Relaxed structures: Fd-3m MgAl2O4(111) on I41/amd SrCu2O2(100)

2 cells of MgAl2O4(111) on 1 of SrCu2O2(100), with [1-10] along [010]; the film is strained by −0.4% and −5.0% in the plane and +1.3% along its normal. The learned potential PET-MAD placed the film on the substrate, for up to three pairs of terminations. DFT then relaxed up to 6 Å on each side of the interface, with the rest of the substrate held and the rest of the film rigid, and the same atoms of each slab alone.

The strained slab of Fd-3m MgAl2O4(111) alone (32 Al, 16 Mg and 64 O atoms), relaxed in r2SCAN+rVV10:
112
Lattice="5.4182 0 0 0 9.8326 0 0 0 32" pbc="T T F"
Al 2.71 4.998 6.843
Mg 2.71 8.329 7.138
Mg 0.001 3.151 7.212
O 2.71 6.502 7.641
O 1.423 4.254 7.651
O 3.996 4.254 7.651
O 0.001 1.516 7.869
O 2.71 1.761 7.916
O 0 6.632 7.939
O 1.292 9.115 7.912
O 4.128 9.115 7.912
Al 1.352 0.86 8.839
Al 4.069 0.86 8.839
Al 2.71 3.245 8.941
Al 1.296 5.891 8.949
Al 4.123 5.891 8.95
Al 0.001 8.304 8.861
O 2.71 4.988 9.738
O 0.001 0.049 9.916
O 1.472 2.499 10.039
O 3.948 2.499 10.038
O 2.71 0.327 10.071
O 0.001 5.163 10.051
O 1.253 7.349 10.057
O 4.168 7.349 10.058
Mg 2.71 8.384 10.726
Mg 0.001 3.386 10.77
Al 2.711 1.762 11.277
Al 0.001 6.711 11.312
Mg 0 0.128 11.816
Mg 2.709 5.037 11.777
O 1.478 1.076 12.53
O 3.943 1.079 12.53
O 2.713 3.26 12.508
O 1.234 5.996 12.53
O 4.187 5.992 12.53
O 0.004 8.176 12.508
O 0.003 3.462 12.662
O 2.712 8.379 12.662
Al 2.711 0.164 13.642
Al 1.357 2.622 13.641
Al 4.066 2.623 13.642
Al 0.002 5.08 13.642
Al 1.357 7.539 13.642
Al 4.066 7.538 13.641
O 2.711 1.783 14.621
O 0.001 6.699 14.621
O 0.001 1.985 14.776
O 1.236 4.169 14.753
O 4.189 4.165 14.755
O 2.71 6.902 14.776
O 1.48 9.081 14.755
O 3.945 9.085 14.753
Mg 0.004 0.199 15.455
Mg 2.713 5.115 15.455
Al 0.003 3.442 15.999
Al 2.712 8.358 15.999
Mg 2.709 1.769 16.544
Mg 0 6.685 16.544
O 1.234 2.718 17.245
O 4.187 2.714 17.245
O 0.004 4.899 17.223
O 1.478 7.631 17.245
O 3.943 7.634 17.245
O 2.713 9.815 17.223
O 0.003 0.185 17.377
O 2.712 5.101 17.377
Al 0.002 1.803 18.358
Al 1.357 4.261 18.358
Al 4.066 4.261 18.357
Al 2.711 6.719 18.358
Al 1.357 9.177 18.357
Al 4.066 9.178 18.358
O 0.001 3.422 19.337
O 2.711 8.338 19.337
O 1.236 0.891 19.468
O 4.189 0.888 19.47
O 2.71 3.624 19.491
O 1.48 5.804 19.47
O 3.945 5.808 19.468
O 0.001 8.54 19.491
Mg 2.713 1.838 20.211
Mg 0.004 6.762 20.251
Al 0.003 0.206 20.741
Al 2.712 5.094 20.708
Mg 2.712 8.422 21.243
Mg 0.004 3.422 21.301
O 0.003 1.643 21.905
O 1.459 4.471 21.93
O 3.965 4.471 21.928
O 2.713 6.643 21.929
O 1.234 9.305 21.936
O 4.19 9.303 21.938
O 2.712 1.939 22.087
O 0.004 6.826 22.245
Al 1.413 5.927 23.054
Al 4.013 5.926 23.054
Al 0.004 8.566 23.061
Al 1.358 1.135 23.171
Al 4.066 1.136 23.172
Al 2.712 3.5 23.176
O 2.712 5.185 24.049
O 0.001 0.226 24.063
O 2.712 0.42 24.081
O 1.417 2.695 24.081
O 4.007 2.695 24.083
O 0.004 5.325 24.347
O 1.286 7.564 24.339
O 4.144 7.562 24.338
Mg 0.003 3.491 24.826
Mg 2.715 8.653 24.823
Al 0.006 6.82 25.194
